Relaxed crystal structures

Al4SiC4 (P63mc), relaxed in PBE:
{"group": "P6_3mc", "cell": {"a": 3.293, "c": 21.839}, "sites": [["Al", "2a", 0, 0, 0], ["Al", "2b", "1/3", "2/3", 0.0853], ["Al", "2b", "1/3", "2/3", 0.3037], ["Al", "2b", "1/3", "2/3", 0.8958], ["Si", "2a", 0, 0, 0.1863], ["C", "2a", 0, 0, 0.1005], ["C", "2a", 0, 0, 0.3491], ["C", "2b", "1/3", "2/3", 0.2134], ["C", "2b", "1/3", "2/3", 0.9838]]}

MgAl2C2 (P-3m1), relaxed in PBE:
{"group": "P-3m1", "cell": {"a": 3.391, "c": 5.824}, "sites": [["Mg", "1a", 0, 0, 0], ["Al", "2d", "1/3", "2/3", 0.6499], ["C", "2d", "1/3", "2/3", 0.27]]}

Be3Al2C3 (P63/mmc), relaxed in PBE:
{"group": "P6_3/mmc", "cell": {"a": 3.145, "c": 16.695}, "sites": [["C", "2b", 0, 0, 0.25], ["Be", "2c", "1/3", "2/3", 0.25], ["Al", "4e", 0, 0, 0.1359], ["C", "4f", "1/3", "2/3", 0.0744], ["Be", "4f", "1/3", "2/3", 0.963]]}

BeAl2C2 (R-3m), relaxed in PBE:
{"group": "R-3m", "cell": {"a": 3.298, "c": 32.591}, "sites": [["Al", "6c", 0, 0, 0.0684], ["Al", "6c", 0, 0, 0.1951], ["Be", "6c", 0, 0, 0.3516], ["C", "6c", 0, 0, 0.1275], ["C", "6c", 0, 0, 0.2954]]}

SiB5C (C2/m), relaxed in PBE:
{"group": "C2/m", "cell": {"a": 10.281, "b": 6.11, "c": 5.271, "beta": 131.51}, "sites": [["B", "4i", 0.0135, 0, 0.3516], ["B", "8j", 0.1687, 0.1543, 0.3534], ["B", "8j", 0.9453, 0.2284, 0.0764], ["C", "4i", 0.1776, 0, 0.0877], ["Si", "4i", 0.3971, 0, 0.2057]]}

SiB5C (C2/m), relaxed in PBE:
{"group": "C2/m", "cell": {"a": 10.404, "b": 5.731, "c": 5.104, "beta": 130.15}, "sites": [["B", "4i", 0.0184, 0, 0.36], ["B", "8j", 0.1644, 0.1674, 0.3504], ["B", "8j", 0.9604, 0.2674, 0.1147], ["Si", "4i", 0.2179, 0, 0.0923], ["C", "4i", 0.4402, 0, 0.2762]]}

Be2SiC2 (P63mc), relaxed in PBE:
{"group": "P6_3mc", "cell": {"a": 3.099, "c": 10.21}, "sites": [["C", "2a", 0, 0, 0], ["C", "2b", "1/3", "2/3", 0.261], ["Si", "2a", 0, 0, 0.3066], ["Be", "2b", "1/3", "2/3", 0.0825], ["Be", "2b", "1/3", "2/3", 0.465]]}

Be2SiC2 (P42/nmc), relaxed in PBE:
{"group": "P4_2/nmc", "origin": 1, "cell": {"a": 3.056, "c": 8.872}, "sites": [["Si", "2a", 0, 0, 0], ["Be", "4c", 0, 0, 0.2717], ["C", "4d", 0, 0.5, 0.1291]]}

BeAl2C2 (P63mc), relaxed in PBE:
{"group": "P6_3mc", "cell": {"a": 3.307, "c": 10.775}, "sites": [["C", "2a", 0, 0, 0], ["C", "2b", "1/3", "2/3", 0.2672], ["Al", "2a", 0, 0, 0.2955], ["Al", "2b", "1/3", "2/3", 0.0865], ["Be", "2b", "1/3", "2/3", 0.4353]]}

Be3Al2C3 (P63mc), relaxed in PBE:
{"group": "P6_3mc", "cell": {"a": 3.233, "c": 15.794}, "sites": [["C", "2a", 0, 0, 0], ["C", "2b", "1/3", "2/3", 0.1592], ["C", "2b", "1/3", "2/3", 0.816], ["Al", "2b", "1/3", "2/3", 0.0216], ["Al", "2a", 0, 0, 0.3777], ["Be", "2a", 0, 0, 0.1178], ["Be", "2b", "1/3", "2/3", 0.6973], ["Be", "2b", "1/3", "2/3", 0.2743]]}

Be4Al4C5 (R3m), relaxed in PBE:
{"group": "R3m", "cell": {"a": 3.263, "c": 39.866}, "sites": [["C", "3a", 0, 0, 0], ["C", "3a", 0, 0, 0.7295], ["C", "3a", 0, 0, 0.4582], ["C", "3a", 0, 0, 0.1975], ["C", "3a", 0, 0, 0.594], ["Al", "3a", 0, 0, 0.6748], ["Al", "3a", 0, 0, 0.1489], ["Al", "3a", 0, 0, 0.5391], ["Al", "3a", 0, 0, 0.9514], ["Be", "3a", 0, 0, 0.0462], ["Be", "3a", 0, 0, 0.4111], ["Be", "3a", 0, 0, 0.7748], ["Be", "3a", 0, 0, 0.2437]]}
